Relaxed structures from a DFT study of a regular Ge-Ge bond near the interface of GeO2 on Ge(001)

They can include metastable forms and reference structures, such as a clean host or a free molecule. Learned potentials proposed many of the starting structures, and made any amorphous part.

A reaction's end (Ge124H8O64), relaxed in r2SCAN:
196
Lattice="11.3532 0 0 0 11.3532 0 0.4811 -0.3806 28.5721" pbc="T T T"
O 4.996 4.828 0.103
H 4.347 9.273 0.055
O 5.786 0.545 0.604
O 3.158 2.816 0.818
O 8.574 8.221 0.779
H 11.143 5.412 1.008
Ge 7.211 1.359 1.315
Ge 2.027 7.429 1.278
Ge 9.758 9.466 1.302
Ge 1.967 1.642 1.446
Ge 4.276 4.021 1.507
Ge 10.178 4.346 1.525
Ge 3.86 9.16 1.482
Ge 7.448 7.104 1.651
Ge 0.191 8.389 2.648
Ge 8.604 11.18 2.646
Ge 2.939 5.626 2.741
Ge 3.052 11.169 2.704
Ge 0.177 2.742 2.757
Ge 5.914 2.783 2.825
Ge 5.732 8.347 2.852
Ge 8.739 5.587 3.018
Ge 10.069 1.252 4.087
Ge 1.52 9.868 4.144
Ge 4.489 1.247 4.153
Ge 1.55 4.19 4.191
Ge 7.186 9.85 4.166
Ge 7.259 4.16 4.311
Ge 4.394 6.898 4.271
Ge 10.215 7.037 4.258
Ge 3.021 2.715 5.528
Ge 8.706 2.679 5.598
Ge 2.959 8.412 5.575
Ge 8.677 8.447 5.562
Ge 0.112 11.244 5.587
Ge 5.812 5.535 5.707
Ge 0.198 5.575 5.68
Ge 5.852 11.246 5.653
Ge 1.57 1.322 6.963
Ge 10.101 4.128 7.027
Ge 7.273 7.016 7.005
Ge 4.4 9.812 7.011
Ge 10.066 9.834 7.039
Ge 7.283 1.298 7.054
Ge 4.395 4.09 7.062
Ge 1.605 6.994 7.07
Ge 2.978 -0.101 8.392
Ge 0.181 2.721 8.434
Ge 8.669 5.571 8.407
Ge 0.143 8.399 8.444
Ge 5.841 8.408 8.434
Ge 8.675 -0.113 8.487
Ge 5.845 2.701 8.46
Ge 3.008 5.552 8.477
Ge 4.39 1.289 9.847
Ge 7.262 4.166 9.834
Ge 1.588 9.825 9.825
Ge 10.122 1.308 9.871
Ge 1.577 4.129 9.888
Ge 4.452 6.976 9.87
Ge 10.074 6.968 9.86
Ge 7.237 9.818 9.891
Ge 8.703 2.777 11.237
Ge 3.022 8.426 11.246
Ge 0.19 -0.136 11.262
Ge 5.774 -0.126 11.279
Ge 3.014 2.712 11.303
Ge 5.847 5.54 11.288
Ge 11.495 5.554 11.279
Ge 8.66 8.381 11.295
Ge 7.201 1.387 12.567
Ge 1.599 6.994 12.628
Ge 1.61 1.249 12.704
Ge 10.1 4.146 12.736
Ge 4.422 4.15 12.738
Ge 7.233 6.955 12.722
Ge 10.129 9.8 12.673
Ge 4.381 9.821 12.759
Ge 8.627 -0.042 13.877
Ge 5.851 2.714 14.139
Ge 11.564 2.676 14.084
Ge 2.974 5.604 14.097
Ge 0.237 8.369 14.105
Ge 5.782 8.355 14.14
Ge 2.97 -0.131 14.245
Ge 8.674 5.579 14.155
Ge 7.322 9.844 15.296
Ge 10.058 1.236 15.375
Ge 1.625 4.111 15.491
Ge 10.19 6.94 15.536
Ge 4.496 1.245 15.612
Ge 7.258 4.151 15.578
Ge 4.279 7.032 15.636
Ge 1.56 9.755 15.707
Ge 9.189 8.92 16.536
Ge 10.899 10.748 16.706
Ge 8.945 2.861 16.807
Ge 6.027 -0.214 16.854
Ge 3.341 3.024 16.901
Ge 11.349 5.251 16.891
Ge 5.646 5.458 16.892
O 10.108 4.067 17.338
Ge 2.971 8.436 17.293
O 4.495 4.24 17.517
H 6.899 0.752 17.642
O 8.443 8.756 18.139
H 0.578 5.631 18.23
O 6.431 6.374 18.208
O 10.81 0.121 18.346
O 8.483 2.137 18.379
O 2.55 2.451 18.386
Ge 4.744 9.758 18.412
O 2.104 7.411 18.543
O 4.028 -0.227 19.292
O 10.686 7.501 19.336
H 7.91 -0.09 19.563
O 6.695 3.859 19.57
O 5.327 8.611 19.638
O 1.196 9.717 19.644
Ge 6.363 7.215 19.748
Ge 9.202 8.429 19.671
Ge 0.979 7.979 19.776
O 7.243 10.596 19.758
Ge 8.226 3.034 19.85
Ge 11.17 10.765 19.894
Ge 2.609 2.988 20.044
O 9.589 4.043 20.221
O 3.823 4.216 20.302
O 1.093 3.76 20.403
O 7.953 7.511 20.459
O 9.832 9.821 20.539
H 6.795 10.953 20.538
Ge 5.489 4.425 20.73
Ge 3.957 0.255 20.953
O 11.588 0.705 20.953
O 5.688 6.136 20.972
O 2.892 1.618 21.088
O 8 1.908 21.177
Ge 10.959 3.899 21.299
O 5.582 0.691 21.481
O 1.27 7.574 21.456
O 3.472 10.264 21.94
O 10.913 5.414 22.117
Ge 6.559 1.964 22.182
O 5.855 3.56 22.213
Ge 11.277 1.077 22.631
O 10.699 2.719 22.551
O 5.681 8.463 22.585
Ge 0.444 6.742 22.77
O 10.083 -0.023 23.217
Ge 4.415 9.532 23.213
O 3.417 2.854 23.636
O 10.464 7.573 23.6
O 1.313 0.978 23.689
O 7.716 6.454 23.685
O 6.987 1.579 23.808
Ge 6.125 7.208 23.758
O 4.683 6.17 23.948
O 1.719 6.269 23.877
H 3.914 3.579 24.033
O 3.225 8.65 24.136
O 5.025 10.851 24.191
Ge 2.103 2.244 24.604
Ge 9.251 6.745 24.592
Ge 3.196 6.953 24.55
O 7.931 10.385 24.602
Ge 6.567 0.124 24.68
Ge 9.541 -0.267 24.87
O 0.973 3.545 24.867
O 10.036 5.258 25.094
O 6.042 8.252 25.178
O 10.477 9.788 25.547
H 9.535 0.996 25.706
O 2.796 1.533 26.043
Ge 11.229 4.318 25.969
O 8.748 7.642 26.024
O 6.437 0.68 26.332
O 3.096 6.698 26.28
Ge 7.103 8.013 26.531
O 1.699 10.197 26.465
O 10.374 3.011 26.78
O 0.461 7.731 26.881
Ge 11.526 9.449 26.874
Ge 2.653 0.153 27.086
O 0.855 5.107 27.197
O 6.399 6.599 27.268
Ge 1.736 6.63 27.415
O 6.917 9.45 27.513
O 4.195 10.767 27.468
O 8.111 4.341 27.648
Ge 5.935 10.924 27.575
Ge 9.352 3.217 28.205
Ge 6.945 5.405 28.434
O 10.806 9.91 28.406
O 1.771 0.637 28.516
O 8.6 1.641 28.51

A reaction's end (Ge124H8O64), relaxed in r2SCAN:
196
Lattice="11.3532 0 0 0 11.3532 0 0.4811 -0.3806 28.5721" pbc="T T T"
H 4.338 9.286 0.049
O 4.987 4.857 0.099
O 5.787 0.583 0.587
O 3.148 2.843 0.813
O 8.565 8.239 0.78
H 11.13 5.446 1.01
Ge 7.21 1.382 1.315
Ge 2.022 7.446 1.289
Ge 9.75 9.485 1.299
Ge 1.959 1.665 1.437
Ge 4.269 4.045 1.502
Ge 10.171 4.375 1.526
Ge 3.852 9.18 1.476
Ge 7.439 7.124 1.652
Ge 0.183 8.412 2.647
Ge 8.597 11.199 2.646
Ge 0.169 2.765 2.748
Ge 2.935 5.646 2.746
Ge 3.042 11.192 2.693
Ge 5.906 2.806 2.82
Ge 5.722 8.369 2.849
Ge 8.73 5.61 3.018
Ge 4.474 1.272 4.142
Ge 10.06 1.279 4.083
Ge 1.511 9.898 4.138
Ge 1.538 4.212 4.187
Ge 7.173 9.873 4.163
Ge 7.246 4.186 4.309
Ge 4.385 6.923 4.272
Ge 10.203 7.062 4.254
Ge 3.007 2.739 5.521
Ge 8.693 2.706 5.593
Ge 2.946 8.44 5.571
Ge 8.662 8.468 5.557
Ge 0.104 11.274 5.583
Ge 5.833 11.274 5.643
Ge 0.185 5.599 5.673
Ge 5.801 5.561 5.707
Ge 7.255 1.332 7.041
Ge 1.56 1.351 6.964
Ge 10.087 4.157 7.022
Ge 7.261 7.04 7.007
Ge 4.387 9.84 7.008
Ge 10.049 9.862 7.024
Ge 4.377 4.116 7.054
Ge 1.588 7.023 7.058
Ge 2.97 -0.073 8.394
Ge 0.166 2.754 8.429
Ge 8.653 5.593 8.412
Ge 5.829 8.435 8.431
Ge 11.476 8.428 8.429
Ge 8.645 -0.088 8.457
Ge 5.825 2.735 8.458
Ge 2.991 5.584 8.462
Ge 10.079 1.333 9.832
Ge 7.237 4.196 9.845
Ge 1.567 9.848 9.809
Ge 4.388 1.315 9.853
Ge 1.568 4.165 9.88
Ge 4.436 7 9.857
Ge 10.058 7.001 9.853
Ge 7.227 9.851 9.886
Ge 11.498 -0.104 11.211
Ge 8.664 2.771 11.227
Ge 3.012 8.453 11.225
Ge 5.78 -0.097 11.292
Ge 3.003 2.746 11.292
Ge 5.821 5.578 11.3
Ge 11.482 5.597 11.267
Ge 8.644 8.414 11.297
Ge 1.551 1.273 12.633
Ge 7.185 1.41 12.628
Ge 1.599 7.032 12.618
Ge 4.427 4.156 12.746
Ge 10.057 4.172 12.677
Ge 7.192 7.028 12.737
Ge 10.121 9.84 12.668
Ge 4.333 9.874 12.74
Ge 8.636 -0.037 13.937
Ge 11.552 2.733 14.006
Ge 2.953 5.605 14.071
Ge 8.628 5.578 14.098
Ge 0.26 8.441 14.093
Ge 2.969 -0.009 14.181
Ge 5.769 2.672 14.205
Ge 5.718 8.432 14.17
Ge 10.069 1.331 15.358
Ge 10.276 6.861 15.389
Ge 7.251 9.929 15.377
Ge 1.663 4.053 15.454
Ge 7.233 4.164 15.566
Ge 4.276 6.997 15.615
Ge 4.584 1.035 15.704
Ge 1.698 9.762 15.682
Ge 8.955 8.562 16.438
H 10.149 9.752 16.661
Ge 11.246 11.069 16.72
Ge 3.386 2.902 16.83
Ge 8.967 2.958 16.795
Ge 11.422 5.24 16.82
Ge 5.613 5.433 16.913
O 10.11 4.173 17.347
Ge 3.071 8.396 17.308
O 4.47 4.188 17.459
Ge 6.639 11.005 17.461
H 6.375 1.146 17.641
H 0.663 5.74 18.111
O 8.467 8.194 18.08
O 2.53 2.433 18.331
O 6.178 6.426 18.278
O 8.198 10.839 18.346
O 10.985 0.254 18.378
O 8.552 2.215 18.37
Ge 4.822 9.72 18.486
H 8.467 0.394 18.568
O 2.227 7.398 18.605
O 3.931 11.042 19.269
O 10.785 7.336 19.426
O 6.755 3.926 19.567
Ge 9.268 8.222 19.633
O 1.157 9.656 19.576
Ge 6.358 7.191 19.848
Ge 1.057 7.925 19.816
O 5.48 8.699 19.797
Ge 8.273 3.083 19.862
Ge 11.153 10.711 19.877
Ge 2.635 2.961 19.987
O 9.631 4.093 20.238
O 3.86 4.183 20.242
O 1.124 3.745 20.361
O 9.774 9.739 20.367
O 7.986 7.436 20.512
Ge 5.507 4.391 20.737
Ge 3.974 0.232 20.916
O 11.6 0.579 20.998
O 2.906 1.598 21.048
O 8.06 1.909 21.136
O 5.69 6.096 21.06
O 5.63 0.653 21.308
Ge 11.016 3.898 21.291
O 1.34 7.59 21.513
O 3.488 10.257 21.929
Ge 6.593 1.872 22.096
O 11.003 5.389 22.15
O 5.862 3.463 22.176
O 10.732 2.693 22.511
Ge 11.266 1.042 22.642
O 5.698 8.426 22.596
Ge 0.492 6.737 22.809
O 10.04 -0.017 23.233
Ge 4.433 9.512 23.19
O 3.394 2.827 23.609
O 10.488 7.564 23.602
O 1.292 0.944 23.712
O 7.032 1.496 23.725
O 7.738 6.447 23.717
Ge 6.144 7.194 23.789
O 1.744 6.267 23.941
H 3.925 3.521 24.018
O 4.707 6.156 24.004
O 3.248 8.643 24.132
O 5.045 10.843 24.149
Ge 2.095 2.222 24.599
Ge 9.275 6.752 24.611
Ge 3.227 6.958 24.593
Ge 6.588 0.092 24.656
O 7.947 10.341 24.655
Ge 9.548 -0.284 24.897
O 0.965 3.525 24.862
O 10.059 5.27 25.121
O 6.062 8.265 25.188
O 10.534 9.786 25.527
H 9.539 0.97 25.747
O 2.798 1.519 26.035
Ge 11.252 4.317 25.98
O 8.775 7.664 26.037
O 6.438 0.688 26.296
O 3.122 6.742 26.326
Ge 7.128 8.038 26.54
O 1.733 10.156 26.505
O 10.383 3.021 26.793
O 0.452 7.716 26.915
Ge 11.54 9.438 26.885
Ge 2.663 0.147 27.089
O 0.903 5.093 27.196
O 6.419 6.622 27.268
Ge 1.747 6.632 27.438
O 6.932 9.473 27.524
O 4.212 10.782 27.468
O 8.104 4.349 27.65
Ge 5.951 10.95 27.561
Ge 9.352 3.235 28.208
Ge 6.944 5.422 28.434
O 10.79 9.923 28.396
O 1.772 0.65 28.508
O 8.61 1.657 28.515

A reaction's end (Ge124H8O64), relaxed in r2SCAN:
196
Lattice="11.3532 0 0 0 11.3532 0 0.4811 -0.3806 28.5721" pbc="T T T"
O 4.998 4.827 0.106
H 4.348 9.272 0.058
O 5.786 0.543 0.605
O 3.16 2.814 0.821
O 8.576 8.219 0.782
H 11.143 5.411 1.01
Ge 7.211 1.357 1.316
Ge 2.028 7.428 1.28
Ge 9.76 9.464 1.306
Ge 1.968 1.641 1.448
Ge 4.277 4.019 1.51
Ge 10.179 4.345 1.528
Ge 3.861 9.159 1.485
Ge 7.449 7.104 1.653
Ge 8.605 11.178 2.648
Ge 2.94 5.625 2.744
Ge 0.192 8.387 2.651
Ge 3.052 11.168 2.706
Ge 0.177 2.74 2.759
Ge 5.914 2.781 2.828
Ge 5.733 8.346 2.855
Ge 8.74 5.586 3.02
Ge 10.07 1.251 4.089
Ge 1.521 9.867 4.146
Ge 4.49 1.246 4.155
Ge 1.55 4.189 4.193
Ge 7.187 9.849 4.168
Ge 7.259 4.159 4.314
Ge 4.395 6.897 4.274
Ge 10.215 7.035 4.261
Ge 3.021 2.714 5.53
Ge 8.706 2.678 5.6
Ge 2.959 8.411 5.578
Ge 8.677 8.446 5.565
Ge 0.112 11.243 5.589
Ge 5.812 5.534 5.71
Ge 0.199 5.574 5.683
Ge 5.853 11.245 5.656
Ge 1.57 1.321 6.965
Ge 10.102 4.127 7.029
Ge 7.273 7.015 7.007
Ge 4.4 9.811 7.014
Ge 10.066 9.833 7.042
Ge 7.283 1.297 7.057
Ge 4.395 4.09 7.064
Ge 1.605 6.994 7.072
Ge 2.978 -0.102 8.395
Ge 0.181 2.72 8.436
Ge 8.669 5.571 8.41
Ge 0.143 8.399 8.447
Ge 5.841 8.407 8.436
Ge 8.675 -0.114 8.489
Ge 5.845 2.7 8.463
Ge 3.008 5.552 8.479
Ge 4.39 1.289 9.85
Ge 7.262 4.166 9.837
Ge 1.588 9.824 9.827
Ge 10.122 1.308 9.873
Ge 1.577 4.129 9.891
Ge 4.451 6.976 9.873
Ge 10.074 6.967 9.862
Ge 7.237 9.817 9.893
Ge 8.702 2.777 11.239
Ge 3.022 8.425 11.249
Ge 0.19 -0.137 11.264
Ge 5.774 -0.127 11.281
Ge 3.014 2.712 11.306
Ge 5.846 5.539 11.291
Ge 11.495 5.553 11.281
Ge 8.66 8.38 11.297
Ge 7.201 1.386 12.57
Ge 1.599 6.994 12.63
Ge 1.609 1.248 12.707
Ge 4.422 4.15 12.741
Ge 10.099 4.145 12.738
Ge 7.233 6.954 12.724
Ge 10.129 9.799 12.675
Ge 4.38 9.82 12.761
Ge 8.626 -0.042 13.88
Ge 5.85 2.713 14.141
Ge 11.563 2.676 14.086
Ge 2.973 5.604 14.099
Ge 5.782 8.354 14.142
Ge 11.589 8.368 14.108
Ge 2.969 -0.132 14.246
Ge 8.673 5.578 14.157
Ge 7.321 9.844 15.299
Ge 10.057 1.235 15.378
Ge 1.625 4.11 15.493
Ge 10.189 6.939 15.538
Ge 4.494 1.244 15.613
Ge 7.257 4.149 15.58
Ge 4.279 7.031 15.639
Ge 1.559 9.754 15.71
Ge 9.188 8.919 16.539
Ge 10.899 10.747 16.709
Ge 8.944 2.86 16.81
Ge 6.025 -0.214 16.856
Ge 3.34 3.022 16.903
Ge 11.347 5.249 16.894
Ge 5.645 5.456 16.895
O 10.106 4.066 17.34
Ge 2.971 8.435 17.295
O 4.495 4.238 17.518
H 6.898 0.753 17.64
O 8.442 8.754 18.141
H 0.577 5.629 18.233
O 6.43 6.372 18.211
O 10.81 0.121 18.349
O 8.482 2.136 18.382
O 2.549 2.45 18.389
Ge 4.744 9.758 18.414
O 2.103 7.409 18.544
O 4.027 -0.229 19.294
O 10.685 7.499 19.339
H 7.912 -0.092 19.556
O 6.694 3.858 19.573
O 5.326 8.61 19.64
O 1.195 9.714 19.645
Ge 9.201 8.428 19.673
Ge 6.363 7.215 19.751
Ge 0.978 7.977 19.777
O 7.243 10.597 19.755
Ge 8.226 3.033 19.853
Ge 11.17 10.763 19.896
Ge 2.61 2.987 20.046
O 9.59 4.041 20.223
O 3.823 4.216 20.302
O 1.093 3.759 20.406
O 7.952 7.511 20.461
O 9.832 9.82 20.54
H 6.797 10.959 20.535
Ge 5.489 4.424 20.733
Ge 3.958 0.254 20.955
O 11.592 0.702 20.955
O 5.689 6.135 20.975
O 2.895 1.618 21.091
O 8 1.909 21.181
Ge 10.96 3.897 21.302
O 5.583 0.689 21.482
O 1.27 7.571 21.458
O 3.473 10.264 21.942
O 10.913 5.411 22.12
Ge 6.558 1.964 22.184
O 5.853 3.559 22.215
Ge 11.281 1.075 22.634
O 10.7 2.716 22.553
O 5.682 8.462 22.587
Ge 0.444 6.74 22.773
O 10.09 -0.028 23.219
Ge 4.416 9.531 23.215
O 3.418 2.856 23.638
O 10.465 7.572 23.603
O 1.317 0.978 23.691
O 7.717 6.452 23.685
O 6.985 1.58 23.811
Ge 6.127 7.207 23.759
O 4.684 6.168 23.949
O 1.721 6.267 23.878
H 3.917 3.58 24.036
O 3.226 8.648 24.138
O 5.025 10.85 24.194
Ge 2.106 2.244 24.607
Ge 9.251 6.743 24.594
Ge 3.198 6.951 24.552
O 7.932 10.385 24.601
Ge 6.567 0.124 24.682
Ge 9.542 -0.268 24.871
O 0.973 3.544 24.869
O 10.036 5.255 25.096
O 6.043 8.25 25.179
O 10.471 9.786 25.554
H 9.536 0.998 25.703
O 2.799 1.536 26.046
Ge 11.229 4.317 25.972
O 8.748 7.638 26.027
O 6.438 0.678 26.335
O 3.097 6.695 26.282
Ge 7.103 8.01 26.533
O 1.695 10.203 26.461
O 10.375 3.01 26.784
O 0.466 7.732 26.881
Ge 11.528 9.449 26.876
Ge 2.655 0.154 27.087
O 0.855 5.107 27.2
O 6.399 6.597 27.271
Ge 1.738 6.629 27.417
O 6.917 9.447 27.514
O 4.194 10.764 27.469
Ge 5.935 10.922 27.577
O 8.112 4.34 27.651
Ge 9.352 3.215 28.208
Ge 6.946 5.404 28.436
O 10.812 9.909 28.411
O 1.773 0.636 28.518
O 8.6 1.64 28.512

A reaction's end (Ge124H8O64), relaxed in r2SCAN:
196
Lattice="11.3532 0 0 0 11.3532 0 0.4811 -0.3806 28.5721" pbc="T T T"
O 4.993 4.845 0.098
H 4.359 9.287 0.059
O 5.768 0.565 0.595
O 3.163 2.81 0.814
O 8.578 8.215 0.777
H 11.152 5.397 0.985
Ge 7.205 1.355 1.312
Ge 2.027 7.435 1.274
Ge 9.756 9.469 1.292
Ge 1.984 1.633 1.462
Ge 4.278 4.022 1.499
Ge 10.189 4.341 1.528
Ge 3.869 9.161 1.484
Ge 7.456 7.099 1.656
Ge 0.197 8.397 2.645
Ge 8.602 11.175 2.645
Ge 2.941 5.625 2.736
Ge 3.073 11.166 2.72
Ge 0.188 2.735 2.76
Ge 5.921 2.787 2.822
Ge 5.74 8.341 2.856
Ge 8.756 5.586 3.022
Ge 10.077 1.243 4.088
Ge 1.534 9.863 4.15
Ge 4.511 1.246 4.161
Ge 1.562 4.183 4.192
Ge 7.197 9.841 4.172
Ge 7.274 4.154 4.312
Ge 4.402 6.888 4.27
Ge 10.232 7.037 4.26
Ge 3.035 2.708 5.531
Ge 8.719 2.671 5.602
Ge 2.972 8.401 5.581
Ge 8.691 8.439 5.569
Ge 0.124 11.237 5.59
Ge 5.824 5.527 5.707
Ge 0.214 5.568 5.682
Ge 5.87 11.24 5.662
Ge 1.587 1.312 6.965
Ge 10.119 4.118 7.03
Ge 7.286 7.004 7.008
Ge 4.417 9.801 7.016
Ge 10.084 9.822 7.045
Ge 7.303 1.287 7.065
Ge 4.413 4.079 7.065
Ge 1.623 6.979 7.076
Ge 0.201 2.708 8.437
Ge 8.684 5.558 8.411
Ge 0.161 8.383 8.449
Ge 5.861 8.398 8.44
Ge 2.994 11.239 8.397
Ge 5.861 2.688 8.467
Ge 3.029 5.537 8.484
Ge 8.698 11.227 8.496
Ge 7.285 4.145 9.841
Ge 1.609 9.805 9.829
Ge 4.411 1.271 9.855
Ge 10.151 1.29 9.879
Ge 1.599 4.11 9.895
Ge 4.475 6.961 9.874
Ge 10.087 6.955 9.864
Ge 7.263 9.803 9.901
Ge 8.726 2.75 11.244
Ge 5.802 -0.14 11.287
Ge 3.032 2.685 11.316
Ge 5.878 5.528 11.291
Ge 11.506 5.532 11.274
Ge 3.047 8.409 11.25
Ge 8.687 8.37 11.314
Ge 0.212 11.188 11.272
Ge 7.243 1.352 12.589
Ge 1.603 6.982 12.611
Ge 1.635 1.205 12.719
Ge 4.456 4.129 12.728
Ge 10.12 4.119 12.739
Ge 7.263 6.938 12.736
Ge 10.152 9.789 12.708
Ge 4.417 9.799 12.763
Ge 8.648 -0.069 13.945
Ge 2.978 5.578 14.048
Ge 11.561 2.621 14.079
Ge 5.901 2.705 14.135
Ge 0.271 8.353 14.123
Ge 8.713 5.564 14.167
Ge 5.817 8.342 14.156
Ge 3.015 -0.169 14.263
Ge 1.645 4.064 15.423
Ge 7.353 9.802 15.375
Ge 10.09 1.202 15.451
Ge 4.558 1.231 15.597
Ge 7.303 4.136 15.595
Ge 10.229 6.92 15.557
Ge 4.278 6.994 15.581
Ge 1.607 9.715 15.739
Ge 9.237 8.886 16.619
Ge 3.369 2.996 16.828
Ge 5.631 5.439 16.836
Ge 10.965 10.702 16.762
Ge 8.982 2.872 16.875
Ge 11.416 5.208 16.855
Ge 6.028 11.116 16.897
Ge 2.99 8.326 17.308
O 10.155 4.076 17.386
O 4.508 4.209 17.48
H 6.904 0.633 17.802
H 0.782 5.548 18.131
O 6.266 6.537 18.094
O 2.595 2.368 18.294
O 8.58 8.732 18.27
O 10.844 0.066 18.382
Ge 4.698 9.743 18.409
O 8.463 2.282 18.508
O 2.202 7.263 18.565
O 3.924 -0.253 19.258
O 10.723 7.042 19.332
O 0.919 9.481 19.312
H 9.087 0.898 19.436
O 6.623 4.092 19.57
O 5.644 8.854 19.633
Ge 6.325 7.247 19.694
Ge 0.95 7.795 19.708
Ge 9.305 8.039 19.706
Ge 2.542 2.978 19.919
Ge 8.135 3.279 19.924
Ge 10.967 10.572 19.946
O 0.97 3.706 20.107
O 9.244 0.287 20.185
O 3.679 4.273 20.196
O 9.519 4.252 20.307
O 7.943 7.198 20.392
Ge 5.315 4.552 20.683
O 9.989 9.281 20.716
Ge 3.904 0.301 20.901
O 5.423 6.277 20.857
H 8.836 0.667 20.982
O 2.828 1.671 21.041
O 0.579 0.101 21.101
Ge 10.98 3.866 21.204
O 5.519 0.849 21.333
O 7.869 2.215 21.295
O 1.282 7.476 21.409
O 3.493 10.296 21.901
Ge 6.355 2.114 22.188
O 10.747 2.467 22.194
O 5.642 3.711 22.184
O 11.149 5.175 22.301
Ge 11.419 0.898 22.55
O 5.705 8.501 22.596
Ge 0.484 6.689 22.763
O 10.073 -0.01 23.171
Ge 4.431 9.582 23.184
O 10.451 7.494 23.531
O 1.343 0.926 23.736
O 3.406 2.829 23.676
O 7.701 6.472 23.695
O 6.81 1.721 23.807
Ge 6.13 7.261 23.789
O 1.737 6.332 23.936
H 3.831 3.63 24.007
O 4.688 6.229 23.977
O 3.243 8.716 24.124
O 5.011 10.918 24.152
O 7.908 10.511 24.546
Ge 2.076 2.233 24.631
Ge 9.249 6.738 24.587
Ge 3.212 7.031 24.578
Ge 6.53 0.225 24.665
Ge 9.544 -0.212 24.828
O 0.892 3.504 24.812
O 9.988 5.251 25.144
O 6.062 8.309 25.202
O 10.448 9.821 25.521
H 9.58 1.053 25.66
Ge 11.225 4.319 25.963
O 8.766 7.679 26.001
O 2.736 1.565 26.105
O 6.419 0.721 26.336
O 3.115 6.804 26.312
Ge 7.131 8.041 26.545
O 1.674 10.2 26.458
O 10.394 3.016 26.807
O 11.783 7.739 26.872
Ge 11.492 9.46 26.851
Ge 2.642 0.14 27.096
O 0.909 5.111 27.14
O 6.435 6.616 27.267
Ge 1.728 6.662 27.405
O 4.196 10.751 27.426
O 6.948 9.484 27.52
Ge 5.934 10.94 27.563
O 8.109 4.329 27.659
Ge 9.354 3.211 28.218
Ge 6.952 5.409 28.435
O 10.773 9.915 28.386
O 8.607 1.632 28.513
O 1.786 0.578 28.556
